Relaxed surfaces of AlMnCo2Fe4 (Pmma)

Miller indices refer to the conventional cell with roughly a = 4.0 Å, b = 4.0 Å, c = 11.6 Å. A slab's termination, or an adsorbate's site, needn't be the most stable one. Unless it was free, the lattice is the bulk crystal's, which may come from another functional.

A (001) slab (4 Al, 8 Co, 16 Fe and 4 Mn atoms), relaxed in r2SCAN:
32
Lattice="4.043 0 0 0 4.0521 0 0 0 35.9477" pbc="T T F"
Mn 2.021 3.039 7.143
Al 0 1.013 7.253
Co 2.021 1.013 8.612
Co 0 3.039 8.608
Fe 0 1.013 9.987
Fe 2.021 3.039 9.981
Fe 2.021 1.013 11.45
Fe 0 3.039 11.45
Fe 2.021 3.039 12.848
Fe 0 1.013 12.85
Fe 2.021 1.013 14.309
Fe 0 3.039 14.315
Co 0 1.013 15.684
Co 2.021 3.039 15.68
Al 0 3.039 17.054
Mn 2.021 1.013 17.167
Mn 2.021 3.039 18.78
Al 0 1.013 18.893
Co 2.021 1.013 20.268
Co 0 3.039 20.263
Fe 0 1.013 21.633
Fe 2.021 3.039 21.639
Fe 2.021 1.013 23.1
Fe 0 3.039 23.097
Fe 0 1.013 24.497
Fe 2.021 3.039 24.498
Fe 2.021 1.013 25.967
Fe 0 3.039 25.961
Co 0 1.013 27.34
Co 2.021 3.039 27.336
Al 0 3.039 28.696
Mn 2.021 1.013 28.805
